Relaxed structures from a DFT study of these cases:
- Al on Zr's site in ZrAl (Cmcm)
- interstitial Zr in ZrAl (Cmcm)
- Zr on Al's site in ZrAl (Cmcm)
- Al vacancy in ZrAl (Cmcm)
- Zr vacancy in ZrAl (Cmcm)
- interstitial Al in ZrAl (Cmcm)

They can include metastable forms and reference structures, such as a clean host or a free molecule. Learned potentials proposed many of the starting structures, and made any amorphous part.

A periodic cell (Al96Zr95), relaxed in r2SCAN:
191
Lattice="0 0 -17.0987 10.111 -10.9044 -8.5494 -10.111 -10.9044 8.5494" pbc="T T T"
Zr 6.717 -12.652 -22.442
Al 8.392 -10.131 -22.442
Zr 5.056 -14.617 -20.304
Al 5.048 -11.676 -20.3
Al 8.396 -11.683 -20.319
Zr 6.73 -9.163 -20.292
Zr 1.69 -18.097 -18.17
Al 3.37 -15.575 -18.175
Zr 3.37 -12.642 -18.16
Zr 6.739 -12.64 -18.167
Al 1.702 -10.128 -18.162
Al 5.038 -10.128 -18.162
Al 8.461 -10.134 -18.188
Zr 1.684 -7.182 -18.161
Zr 5.057 -7.182 -18.161
Al 3.37 -4.679 -18.171
Al 8.454 -11.685 -16.05
Zr -0.017 -9.171 -16.051
Zr 6.757 -9.171 -16.051
Zr 1.68 -3.728 -16.053
Zr 0.043 -20.12 -15.985
Al 0.003 -17.149 -16.029
Al 3.37 -17.096 -16.033
Zr 1.679 -14.616 -16.037
Zr 5.061 -14.616 -16.037
Al 1.675 -11.679 -16.027
Al 5.066 -11.679 -16.027
Zr 3.37 -9.172 -16.006
Al 0.001 -6.227 -16.029
Al 3.37 -6.224 -16.028
Zr -1.688 -18.098 -13.893
Zr 1.706 -18.089 -13.893
Al -3.372 -15.59 -13.893
Al 0.007 -15.59 -13.893
Al 3.37 -15.56 -13.893
Zr -3.357 -12.654 -13.893
Zr -0.02 -12.647 -13.893
Zr 3.37 -12.625 -13.893
Zr 6.761 -12.647 -13.893
Al -1.679 -10.137 -13.893
Al 1.649 -10.132 -13.893
Al 5.091 -10.132 -13.893
Al 8.42 -10.137 -13.893
Zr -1.686 -7.188 -13.893
Zr 1.686 -7.202 -13.893
Zr 5.055 -7.202 -13.893
Al -3.379 -4.684 -13.893
Al 0.033 -4.671 -13.893
Al 3.37 -4.682 -13.893
Zr 0.001 -1.714 -13.893
Zr 0.043 -20.12 -11.801
Al -3.37 -17.132 -11.757
Al 0.003 -17.149 -11.757
Al 3.37 -17.096 -11.752
Zr -5.05 -14.621 -11.756
Zr -1.683 -14.623 -11.762
Al -5.015 -11.676 -11.763
Al 1.675 -11.679 -11.759
Al 5.066 -11.679 -11.759
Zr -3.364 -9.158 -11.763
Zr 3.37 -9.172 -11.779
Al -3.367 -6.225 -11.754
Al 0.001 -6.227 -11.757
Al 3.37 -6.224 -11.758
Zr -1.671 -3.712 -11.77
Zr 1.679 -14.616 -11.749
Zr 5.061 -14.616 -11.749
Al -1.713 -11.685 -11.735
Al 8.454 -11.685 -11.735
Zr -0.017 -9.171 -11.734
Zr 6.757 -9.171 -11.734
Zr 1.68 -3.728 -11.732
Zr -6.741 -12.645 -9.7
Zr 0.037 -1.734 -9.683
Zr -1.688 -18.103 -9.622
Zr 1.69 -18.097 -9.616
Al -3.352 -15.583 -9.622
Al -0.013 -15.586 -9.617
Al 3.37 -15.575 -9.611
Zr -3.407 -12.638 -9.553
Zr 0.001 -12.64 -9.619
Zr 3.37 -12.642 -9.626
Zr 6.739 -12.64 -9.619
Al -8.436 -10.148 -9.613
Al -5.045 -10.148 -9.613
Al -1.72 -10.134 -9.597
Al 1.702 -10.128 -9.624
Al 5.038 -10.128 -9.624
Al 8.461 -10.134 -9.597
Zr -5.06 -7.192 -9.62
Zr -1.683 -7.198 -9.614
Zr 1.684 -7.182 -9.624
Zr 5.057 -7.182 -9.624
Al -3.358 -4.681 -9.619
Al -0.018 -4.678 -9.614
Al 3.37 -4.679 -9.615
Zr -6.741 -9.084 -7.557
Zr -0.006 -20.062 -7.473
Al -3.371 -17.132 -7.479
Al -0.004 -17.129 -7.482
Al 3.37 -17.134 -7.478
Zr -5.051 -14.633 -7.504
Zr -1.699 -14.617 -7.466
Zr 1.685 -14.617 -7.481
Zr 5.056 -14.617 -7.481
Al -1.655 -11.683 -7.466
Al 1.693 -11.676 -7.486
Al 5.048 -11.676 -7.486
Al 8.396 -11.683 -7.466
Zr 0.011 -9.163 -7.493
Zr 3.37 -9.165 -7.475
Zr 6.73 -9.163 -7.493
Al -3.374 -6.245 -7.479
Al 0 -6.228 -7.48
Al 3.37 -6.227 -7.482
Zr -1.687 -3.718 -7.474
Zr 1.68 -3.716 -7.48
Al -8.218 -11.712 -7.418
Al -5.263 -11.712 -7.418
Zr -3.414 -9.216 -7.435
Zr -1.685 -18.093 -5.343
Zr 1.681 -18.093 -5.343
Al -3.404 -15.576 -5.343
Al 0.008 -15.588 -5.343
Al 3.37 -15.581 -5.343
Zr 0.023 -12.652 -5.343
Zr -3.371 -12.618 -5.343
Zr 3.37 -12.64 -5.343
Al -8.299 -10.132 -5.343
Al -5.182 -10.132 -5.343
Al -1.651 -10.131 -5.343
Al 1.681 -10.13 -5.343
Al 5.06 -10.13 -5.343
Zr -5.077 -7.184 -5.343
Zr -1.682 -7.194 -5.343
Zr 1.687 -7.192 -5.343
Zr 5.053 -7.192 -5.343
Al -3.377 -4.686 -5.343
Al 0.002 -4.685 -5.343
Al 3.37 -4.673 -5.343
Zr -0.013 -1.749 -5.343
Al -8.218 -11.712 -3.268
Al -5.263 -11.712 -3.268
Zr -3.414 -9.216 -3.251
Zr -0.006 -20.062 -3.214
Al -3.371 -17.132 -3.208
Al -0.004 -17.129 -3.204
Al 3.37 -17.134 -3.209
Zr -5.051 -14.633 -3.183
Zr -1.699 -14.617 -3.221
Zr 1.685 -14.617 -3.205
Al -1.655 -11.683 -3.221
Al 1.693 -11.676 -3.201
Zr 0.011 -9.163 -3.193
Zr 3.37 -9.165 -3.212
Al -3.374 -6.245 -3.207
Al 0 -6.228 -3.207
Al 3.37 -6.227 -3.205
Zr -1.687 -3.718 -3.213
Zr 1.68 -3.716 -3.206
Zr -6.741 -9.084 -3.13
Zr -1.688 -18.103 -1.064
Al -3.352 -15.583 -1.065
Al -0.013 -15.586 -1.07
Zr -3.407 -12.638 -1.133
Zr 0.001 -12.64 -1.068
Al -8.436 -10.148 -1.074
Al -5.045 -10.148 -1.074
Al -1.72 -10.134 -1.089
Zr -5.06 -7.192 -1.066
Zr -1.683 -7.198 -1.073
Al -3.358 -4.681 -1.068
Al -0.018 -4.678 -1.072
Zr -6.741 -12.645 -0.987
Zr 0.037 -1.734 -1.004
Al -1.713 -11.685 1.048
Al -3.37 -17.132 1.07
Zr -5.05 -14.621 1.069
Zr -1.683 -14.623 1.075
Al -8.466 -11.676 1.077
Al -5.015 -11.676 1.077
Zr -6.741 -9.182 1.06
Zr -3.364 -9.158 1.076
Al -3.367 -6.225 1.067
Zr -1.671 -3.712 1.083
Zr -6.741 -12.628 3.206
Al -8.43 -10.128 3.206
Al -5.052 -10.128 3.206
Zr -5.051 -7.189 3.206
Al -8.466 -11.676 5.335
Zr -6.741 -9.182 5.352

A periodic cell (Al95Zr96, net moment 1.2 μB), relaxed in r2SCAN:
191
Lattice="0 0 -17.0987 10.111 -10.9044 -8.5494 -10.111 -10.9044 8.5494" pbc="T T T"
Zr 6.725 -12.639 -22.442
Al 8.433 -10.133 -22.442
Zr 5.048 -14.618 -20.309
Al 5.048 -11.677 -20.302
Al 8.427 -11.678 -20.311
Zr 6.74 -9.168 -20.308
Zr 1.69 -18.099 -18.162
Al 3.37 -15.583 -18.163
Zr 3.37 -12.645 -18.163
Zr 6.742 -12.642 -18.17
Al 1.683 -10.13 -18.163
Al 5.058 -10.13 -18.163
Al 8.423 -10.128 -18.167
Zr 1.692 -7.196 -18.169
Zr 5.049 -7.196 -18.169
Al 3.37 -4.677 -18.145
Zr -0.001 -20.069 -16.034
Al -0.005 -17.129 -16.031
Al 3.37 -17.133 -16.025
Zr 1.686 -14.616 -16.019
Zr 5.055 -14.616 -16.019
Al 1.686 -11.673 -16.028
Al 5.054 -11.673 -16.028
Al 8.428 -11.682 -16.033
Zr -0.003 -9.165 -16.022
Zr 6.743 -9.165 -16.022
Zr 3.37 -9.149 -16.027
Al 0.005 -6.227 -16.021
Al 3.37 -6.207 -16.013
Zr 1.72 -3.741 -15.95
Zr -1.69 -18.093 -13.893
Zr 1.678 -18.092 -13.893
Al -3.367 -15.58 -13.893
Al -0.02 -15.577 -13.893
Al 3.37 -15.585 -13.893
Zr -3.375 -12.643 -13.893
Zr 0.001 -12.636 -13.893
Zr 3.37 -12.641 -13.893
Zr 6.739 -12.636 -13.893
Al -1.694 -10.139 -13.893
Al 1.69 -10.115 -13.893
Al 5.051 -10.115 -13.893
Al 8.435 -10.139 -13.893
Zr -1.704 -7.208 -13.893
Zr 1.695 -7.15 -13.893
Zr 5.046 -7.15 -13.893
Al -3.362 -4.675 -13.893
Al -0.089 -4.685 -13.893
Zr 0.023 -1.761 -13.893
Zr -0.001 -20.069 -11.751
Al -3.376 -17.128 -11.75
Al -0.005 -17.129 -11.755
Al 3.37 -17.133 -11.761
Zr -5.064 -14.62 -11.756
Zr 1.686 -14.616 -11.766
Zr 5.055 -14.616 -11.766
Al -5.058 -11.682 -11.752
Al -1.688 -11.682 -11.753
Al 1.686 -11.673 -11.757
Al 5.054 -11.673 -11.757
Al 8.428 -11.682 -11.753
Zr -3.374 -9.168 -11.753
Zr -0.003 -9.165 -11.763
Zr 6.743 -9.165 -11.763
Zr 3.37 -9.149 -11.759
Al -3.38 -6.226 -11.752
Al 0.005 -6.227 -11.764
Al 3.37 -6.207 -11.773
Zr 1.72 -3.741 -11.835
Zr -1.696 -14.623 -11.733
Zr -1.697 -3.708 -11.726
Zr -1.689 -18.086 -9.613
Zr 1.69 -18.099 -9.624
Al -3.416 -15.578 -9.597
Al 0.02 -15.584 -9.622
Al 3.37 -15.583 -9.623
Zr -6.741 -12.653 -9.61
Zr -3.372 -12.645 -9.612
Zr -0.001 -12.642 -9.615
Zr 3.37 -12.645 -9.622
Zr 6.742 -12.642 -9.615
Al -8.423 -10.137 -9.615
Al -5.059 -10.137 -9.615
Al -1.683 -10.128 -9.618
Al 1.683 -10.13 -9.622
Al 5.058 -10.13 -9.622
Al 8.423 -10.128 -9.618
Zr -5.06 -7.195 -9.612
Zr -1.681 -7.182 -9.623
Zr 1.692 -7.196 -9.617
Zr 5.049 -7.196 -9.617
Al -3.391 -4.68 -9.614
Al 0.046 -4.674 -9.64
Al 3.37 -4.677 -9.64
Zr 0.002 -1.741 -9.624
Zr 0.004 -20.073 -7.483
Al -3.375 -17.131 -7.472
Al 0.009 -17.131 -7.484
Al 3.37 -17.133 -7.483
Zr -1.673 -14.613 -7.51
Zr 1.693 -14.618 -7.476
Zr 5.048 -14.618 -7.476
Al -8.428 -11.684 -7.481
Al -5.053 -11.684 -7.481
Al -1.687 -11.678 -7.475
Al 1.692 -11.677 -7.483
Al 5.048 -11.677 -7.483
Al 8.427 -11.678 -7.475
Zr -6.741 -9.173 -7.473
Zr -3.369 -9.165 -7.485
Zr 0.001 -9.168 -7.477
Zr 3.37 -9.162 -7.491
Zr 6.74 -9.168 -7.477
Al -3.365 -6.224 -7.481
Al 0.005 -6.223 -7.486
Al 3.37 -6.224 -7.483
Zr -1.674 -3.718 -7.503
Zr 1.693 -3.715 -7.48
Zr -5.09 -14.646 -7.401
Zr -1.666 -18.112 -5.343
Zr 1.684 -18.095 -5.343
Al -3.281 -15.589 -5.343
Al -0.008 -15.58 -5.343
Al 3.37 -15.588 -5.343
Zr -3.394 -12.666 -5.343
Zr -6.741 -12.592 -5.343
Zr 0.016 -12.639 -5.343
Zr 3.37 -12.647 -5.343
Al -8.438 -10.126 -5.343
Al -5.044 -10.126 -5.343
Al -1.693 -10.133 -5.343
Al 1.697 -10.128 -5.343
Al 5.044 -10.128 -5.343
Zr -5.048 -7.188 -5.343
Zr -1.68 -7.189 -5.343
Zr 1.683 -7.189 -5.343
Zr 5.058 -7.189 -5.343
Al -3.35 -4.672 -5.343
Al -0.003 -4.675 -5.343
Al 3.37 -4.682 -5.343
Zr 0.005 -1.739 -5.343
Zr -5.09 -14.646 -3.286
Zr 0.004 -20.073 -3.204
Al -3.375 -17.131 -3.215
Al 0.009 -17.131 -3.203
Al 3.37 -17.133 -3.204
Zr -1.673 -14.613 -3.176
Zr 1.693 -14.618 -3.211
Al -8.428 -11.684 -3.205
Al -5.053 -11.684 -3.206
Al -1.687 -11.678 -3.212
Al 1.692 -11.677 -3.203
Zr -6.741 -9.173 -3.214
Zr -3.369 -9.165 -3.202
Zr 0.001 -9.168 -3.21
Zr 3.37 -9.162 -3.196
Al -3.365 -6.224 -3.205
Al 0.005 -6.223 -3.201
Al 3.37 -6.224 -3.204
Zr -1.674 -3.718 -3.183
Zr 1.693 -3.715 -3.206
Zr -1.689 -18.086 -1.074
Al -3.416 -15.578 -1.09
Al 0.02 -15.584 -1.065
Zr -6.741 -12.653 -1.076
Zr -3.372 -12.645 -1.075
Zr -0.001 -12.642 -1.072
Al -8.423 -10.137 -1.071
Al -5.059 -10.137 -1.071
Al -1.683 -10.128 -1.069
Zr -5.06 -7.195 -1.074
Zr -1.681 -7.182 -1.064
Al -3.391 -4.68 -1.072
Zr 0.002 -1.741 -1.063
Al 0.046 -4.674 -1.047
Zr -1.696 -14.623 1.046
Zr -1.697 -3.708 1.039
Al -3.376 -17.128 1.063
Zr -5.064 -14.62 1.069
Al -8.423 -11.682 1.065
Al -5.058 -11.682 1.065
Al -1.688 -11.682 1.066
Zr -6.741 -9.168 1.066
Zr -3.374 -9.168 1.067
Al -3.38 -6.226 1.065
Zr -6.741 -12.645 3.206
Al -8.422 -10.133 3.206
Al -5.059 -10.133 3.206
Zr -5.054 -7.191 3.206
Al -8.423 -11.682 5.347
Zr -6.741 -9.168 5.346

A periodic cell (Al95Zr97), relaxed in r2SCAN:
192
Lattice="0 0 -17.0987 10.111 -10.9044 -8.5494 -10.111 -10.9044 8.5494" pbc="T T T"
Zr 6.737 -12.634 -22.442
Al 8.481 -10.146 -22.442
Zr 5.045 -14.619 -20.3
Al 5.051 -11.683 -20.308
Al 8.455 -11.694 -20.314
Zr 6.755 -9.185 -20.329
Zr 1.68 -18.089 -18.172
Al 3.37 -15.585 -18.166
Zr 3.37 -12.64 -18.167
Zr 6.745 -12.644 -18.179
Al 1.667 -10.136 -18.178
Al 5.074 -10.136 -18.178
Al 8.415 -10.139 -18.167
Zr 1.676 -7.196 -18.199
Zr 5.064 -7.196 -18.199
Al 3.37 -4.685 -18.198
Zr -0.005 -20.05 -16.061
Zr 3.37 -9.178 -16.061
Al 3.37 -6.237 -16.086
Zr 1.634 -3.706 -16.114
Al 0.009 -17.121 -16.029
Al 3.37 -17.135 -16.033
Zr 1.686 -14.618 -16.034
Zr 5.055 -14.618 -16.034
Al 1.682 -11.68 -16.034
Al 5.058 -11.68 -16.034
Al 8.42 -11.675 -16.03
Zr 0.011 -9.164 -16.026
Zr 6.729 -9.164 -16.026
Al -0.024 -6.239 -16.046
Zr -1.67 -18.1 -13.893
Zr 1.689 -18.09 -13.893
Al -3.361 -15.588 -13.893
Al 0.017 -15.582 -13.893
Al 3.37 -15.581 -13.893
Zr -3.36 -12.645 -13.893
Zr 0.001 -12.639 -13.893
Zr 3.37 -12.643 -13.893
Zr 6.74 -12.639 -13.893
Al -1.684 -10.123 -13.893
Al 1.705 -10.128 -13.893
Al 5.036 -10.128 -13.893
Al 8.425 -10.123 -13.893
Zr -1.687 -7.178 -13.893
Zr 1.7 -7.184 -13.893
Zr 5.041 -7.184 -13.893
Al -3.396 -4.674 -13.893
Al 0.049 -4.698 -13.893
Zr 3.37 -4.512 -13.893
Zr 0.071 -1.8 -13.893
Al -3.349 -17.142 -11.767
Al 0.009 -17.121 -11.756
Al 3.37 -17.135 -11.752
Zr -5.046 -14.624 -11.762
Zr -1.671 -14.614 -11.771
Zr 1.686 -14.618 -11.751
Zr 5.055 -14.618 -11.751
Al -5.046 -11.678 -11.764
Al -1.679 -11.675 -11.755
Al 1.682 -11.68 -11.751
Al 5.058 -11.68 -11.751
Al 8.42 -11.675 -11.755
Zr -3.367 -9.164 -11.752
Zr 0.011 -9.164 -11.76
Zr 6.729 -9.164 -11.76
Al -3.369 -6.223 -11.758
Zr -1.674 -3.729 -11.77
Zr -0.005 -20.05 -11.725
Zr 3.37 -9.178 -11.724
Al -0.024 -6.239 -11.74
Al 3.37 -6.237 -11.7
Zr 1.634 -3.706 -11.671
Zr -1.667 -18.107 -9.627
Zr 1.68 -18.089 -9.613
Al -3.331 -15.6 -9.643
Al -0.005 -15.579 -9.615
Al 3.37 -15.585 -9.62
Zr -3.374 -12.655 -9.628
Zr -6.741 -12.636 -9.649
Zr -0.005 -12.644 -9.607
Zr 3.37 -12.64 -9.618
Zr 6.745 -12.644 -9.607
Al -8.415 -10.12 -9.632
Al -5.067 -10.12 -9.632
Al -1.675 -10.139 -9.619
Al 1.667 -10.136 -9.607
Al 5.074 -10.136 -9.607
Al 8.415 -10.139 -9.619
Zr -5.051 -7.184 -9.623
Zr -1.703 -7.202 -9.609
Zr 1.676 -7.196 -9.587
Zr 5.064 -7.196 -9.587
Al -3.366 -4.675 -9.621
Al -0.04 -4.695 -9.593
Al 3.37 -4.685 -9.587
Zr 0.003 -1.75 -9.608
Zr -5.005 -14.61 -7.565
Zr -0.003 -20.068 -7.484
Al -3.346 -17.143 -7.496
Al -0.002 -17.128 -7.478
Al 3.37 -17.134 -7.482
Zr -1.696 -14.633 -7.466
Zr 1.696 -14.619 -7.485
Zr 5.045 -14.619 -7.485
Al -1.715 -11.694 -7.471
Al 1.69 -11.683 -7.478
Al 5.051 -11.683 -7.478
Al 8.455 -11.694 -7.471
Al -8.442 -11.649 -7.505
Al -5.039 -11.649 -7.505
Zr -6.741 -9.181 -7.458
Zr -0.015 -9.185 -7.456
Zr 3.37 -9.166 -7.487
Zr 6.755 -9.185 -7.456
Zr -3.366 -9.146 -7.511
Al -3.379 -6.217 -7.48
Al -0.021 -6.238 -7.469
Al 3.37 -6.23 -7.464
Zr -1.7 -3.71 -7.465
Zr 1.675 -3.72 -7.474
Zr -1.684 -18.083 -5.343
Zr 1.687 -18.098 -5.343
Al -3.419 -15.602 -5.343
Al 0.026 -15.578 -5.343
Al 3.37 -15.589 -5.343
Zr -3.441 -12.705 -5.343
Zr 3.37 -12.653 -5.343
Zr 0.003 -12.634 -5.343
Zr -6.741 -12.483 -5.343
Al -8.491 -10.111 -5.343
Al -4.991 -10.111 -5.343
Al -1.74 -10.146 -5.343
Al 1.704 -10.135 -5.343
Al 5.037 -10.135 -5.343
Zr -5.06 -7.186 -5.343
Zr -1.701 -7.196 -5.343
Zr 1.673 -7.198 -5.343
Zr 5.068 -7.198 -5.343
Al -3.387 -4.677 -5.343
Al -0.01 -4.683 -5.343
Al 3.37 -4.677 -5.343
Zr -0.011 -1.741 -5.343
Zr -0.003 -20.068 -3.203
Al -3.346 -17.143 -3.191
Al -0.002 -17.128 -3.209
Al 3.37 -17.134 -3.205
Zr -1.696 -14.633 -3.22
Zr 1.696 -14.619 -3.202
Al -1.715 -11.694 -3.216
Al 1.69 -11.683 -3.209
Al -8.442 -11.649 -3.182
Al -5.039 -11.649 -3.182
Zr -6.741 -9.181 -3.229
Zr -0.015 -9.185 -3.23
Zr 3.37 -9.166 -3.2
Zr -3.366 -9.146 -3.175
Al -3.379 -6.217 -3.207
Al -0.021 -6.238 -3.218
Al 3.37 -6.23 -3.223
Zr -1.7 -3.71 -3.221
Zr 1.675 -3.72 -3.213
Zr -5.005 -14.61 -3.122
Zr -1.667 -18.107 -1.059
Al -0.005 -15.579 -1.072
Zr -3.374 -12.655 -1.058
Zr -0.005 -12.644 -1.08
Al -8.415 -10.12 -1.055
Al -5.067 -10.12 -1.055
Al -1.675 -10.139 -1.068
Zr -5.051 -7.184 -1.064
Zr -1.703 -7.202 -1.078
Al -3.366 -4.675 -1.066
Al -0.04 -4.695 -1.094
Zr 0.003 -1.75 -1.079
Al -3.331 -15.6 -1.044
Zr -6.741 -12.636 -1.038
Al -3.349 -17.142 1.08
Zr -5.046 -14.624 1.075
Zr -1.671 -14.614 1.084
Al -8.436 -11.678 1.077
Al -5.046 -11.678 1.077
Al -1.679 -11.675 1.069
Zr -6.741 -9.169 1.086
Zr -3.367 -9.164 1.066
Al -3.369 -6.223 1.071
Zr -1.674 -3.729 1.083
Zr -6.741 -12.637 3.206
Al -8.442 -10.131 3.206
Al -5.039 -10.131 3.206
Zr -5.057 -7.193 3.206
Al -8.436 -11.678 5.335
Zr -6.741 -9.169 5.326

A periodic cell (Al97Zr95), relaxed in r2SCAN:
192
Lattice="0 0 -17.0987 10.111 -10.9044 -8.5494 -10.111 -10.9044 8.5494" pbc="T T T"
Zr 6.699 -12.657 -22.442
Al 8.387 -10.142 -22.442
Zr 5.058 -14.615 -20.309
Al 5.038 -11.678 -20.3
Al 8.422 -11.695 -20.338
Zr 6.733 -9.172 -20.293
Zr 1.692 -18.091 -18.176
Al 3.37 -15.57 -18.178
Zr 3.37 -12.642 -18.153
Zr 6.747 -12.637 -18.182
Al 1.702 -10.133 -18.164
Al 5.039 -10.133 -18.164
Al 8.476 -10.134 -18.198
Zr 1.683 -7.194 -18.17
Zr 5.058 -7.194 -18.17
Al 3.37 -4.675 -18.17
Al 8.454 -11.685 -16.056
Zr -0.019 -9.172 -16.061
Zr 6.76 -9.172 -16.061
Zr 0.062 -20.135 -15.963
Al 0.003 -17.153 -16.031
Al 3.37 -17.088 -16.035
Zr 1.678 -14.616 -16.035
Zr 5.063 -14.616 -16.035
Al 1.665 -11.683 -16.028
Al 5.075 -11.683 -16.028
Zr 3.37 -9.185 -16.007
Al 0.007 -6.227 -16.029
Al 3.37 -6.244 -16.044
Zr 1.705 -3.713 -16.018
Zr -1.679 -18.107 -13.893
Zr 1.708 -18.082 -13.893
Al -3.365 -15.593 -13.893
Al -0.002 -15.592 -13.893
Al 3.37 -15.555 -13.893
Zr -3.348 -12.655 -13.893
Zr -0.024 -12.653 -13.893
Zr 6.765 -12.653 -13.893
Zr 3.37 -12.62 -13.893
Al -1.664 -10.139 -13.893
Al 1.638 -10.134 -13.893
Al 5.103 -10.134 -13.893
Al 8.405 -10.139 -13.893
Zr -1.683 -7.187 -13.893
Zr 1.686 -7.207 -13.893
Zr 5.055 -7.207 -13.893
Al 3.37 -4.778 -13.893
Al -3.366 -4.682 -13.893
Al 0.018 -4.671 -13.893
Zr 0.122 -1.694 -13.893
Zr 0.062 -20.135 -11.823
Al 0.003 -17.153 -11.754
Al -3.367 -17.134 -11.757
Al 3.37 -17.088 -11.751
Zr -5.051 -14.619 -11.762
Zr -1.688 -14.624 -11.75
Zr 1.678 -14.616 -11.751
Zr 5.063 -14.616 -11.751
Al -5.001 -11.672 -11.772
Al 1.665 -11.683 -11.757
Al 5.075 -11.683 -11.757
Zr -3.354 -9.15 -11.774
Zr 3.37 -9.185 -11.779
Al -3.364 -6.221 -11.752
Al 0.007 -6.227 -11.756
Zr -1.669 -3.716 -11.767
Zr 1.705 -3.713 -11.768
Al -1.713 -11.685 -11.73
Al 8.454 -11.685 -11.73
Zr -0.019 -9.172 -11.724
Zr 6.76 -9.172 -11.724
Al 3.37 -6.244 -11.741
Zr -6.741 -12.64 -9.739
Zr 0.044 -1.735 -9.683
Zr -1.692 -18.099 -9.621
Zr 1.692 -18.091 -9.609
Al -3.377 -15.58 -9.613
Al -0.008 -15.584 -9.616
Al 3.37 -15.57 -9.608
Zr -3.414 -12.64 -9.553
Zr -0.007 -12.637 -9.604
Zr 3.37 -12.642 -9.633
Zr 6.747 -12.637 -9.604
Al -8.452 -10.136 -9.633
Al -5.03 -10.136 -9.633
Al -1.735 -10.134 -9.587
Al 1.702 -10.133 -9.621
Al 5.039 -10.133 -9.621
Al 8.476 -10.134 -9.587
Zr -5.063 -7.186 -9.627
Zr -1.679 -7.195 -9.615
Zr 1.683 -7.194 -9.615
Zr 5.058 -7.194 -9.615
Al -3.363 -4.679 -9.62
Al 0.006 -4.676 -9.623
Al 3.37 -4.675 -9.615
Zr -6.741 -9.065 -7.596
Zr -0.017 -20.055 -7.462
Al -3.378 -17.131 -7.48
Al -0.007 -17.126 -7.484
Al 3.37 -17.133 -7.472
Zr -5.075 -14.618 -7.468
Zr -1.702 -14.62 -7.469
Zr 1.683 -14.615 -7.477
Zr 5.058 -14.615 -7.477
Al -8.218 -11.694 -7.457
Al -5.263 -11.694 -7.457
Al 1.703 -11.678 -7.485
Al 5.038 -11.678 -7.485
Zr 0.008 -9.172 -7.492
Zr 3.37 -9.163 -7.477
Zr 6.733 -9.172 -7.492
Al -3.373 -6.248 -7.482
Al -0.003 -6.23 -7.479
Al 3.37 -6.226 -7.481
Zr -1.682 -3.719 -7.486
Zr 1.68 -3.715 -7.474
Al -1.682 -11.695 -7.448
Al 8.422 -11.695 -7.448
Zr -3.432 -9.231 -7.413
Zr -1.687 -18.092 -5.343
Zr 1.671 -18.088 -5.343
Al -3.388 -15.575 -5.343
Al -0.004 -15.586 -5.343
Al 3.37 -15.582 -5.343
Al -6.741 -13.003 -5.343
Zr 0.041 -12.657 -5.343
Zr -3.492 -12.598 -5.343
Zr 3.37 -12.642 -5.343
Al -8.228 -10.122 -5.343
Al -5.253 -10.122 -5.343
Al -1.647 -10.142 -5.343
Al 1.687 -10.13 -5.343
Al 5.054 -10.13 -5.343
Zr -5.078 -7.178 -5.343
Zr -1.692 -7.203 -5.343
Zr 1.687 -7.193 -5.343
Zr 5.054 -7.193 -5.343
Al -3.368 -4.687 -5.343
Al -0.005 -4.688 -5.343
Al 3.37 -4.673 -5.343
Zr -0.023 -1.751 -5.343
Zr -3.432 -9.231 -3.273
Zr -0.017 -20.055 -3.225
Al -3.378 -17.131 -3.207
Al -0.007 -17.126 -3.203
Al 3.37 -17.133 -3.215
Zr -5.075 -14.618 -3.218
Zr -1.702 -14.62 -3.218
Zr 1.683 -14.615 -3.21
Al -8.218 -11.694 -3.229
Al -5.263 -11.694 -3.229
Al -1.682 -11.695 -3.239
Al 1.703 -11.678 -3.202
Zr 0.008 -9.172 -3.195
Zr 3.37 -9.163 -3.21
Al -3.373 -6.248 -3.205
Al -0.003 -6.23 -3.208
Al 3.37 -6.226 -3.206
Zr -1.682 -3.719 -3.201
Zr 1.68 -3.715 -3.213
Zr -6.741 -9.065 -3.091
Zr -1.692 -18.099 -1.065
Al -3.377 -15.58 -1.073
Al -0.008 -15.584 -1.071
Zr -3.414 -12.64 -1.134
Zr -0.007 -12.637 -1.083
Al -8.452 -10.136 -1.053
Al -5.03 -10.136 -1.053
Al -1.735 -10.134 -1.099
Zr -5.063 -7.186 -1.06
Zr -1.679 -7.195 -1.072
Al -3.363 -4.679 -1.066
Al 0.006 -4.676 -1.064
Zr 0.044 -1.735 -1.003
Zr -6.741 -12.64 -0.948
Al -1.713 -11.685 1.043
Al -3.367 -17.134 1.07
Zr -5.051 -14.619 1.076
Zr -1.688 -14.624 1.064
Al -8.481 -11.672 1.086
Al -5.001 -11.672 1.086
Zr -6.741 -9.183 1.061
Zr -3.354 -9.15 1.087
Al -3.364 -6.221 1.066
Zr -1.669 -3.716 1.081
Zr -6.741 -12.622 3.206
Al -8.433 -10.123 3.206
Al -5.048 -10.123 3.206
Zr -5.042 -7.184 3.206
Al -8.481 -11.672 5.326
Zr -6.741 -9.183 5.351
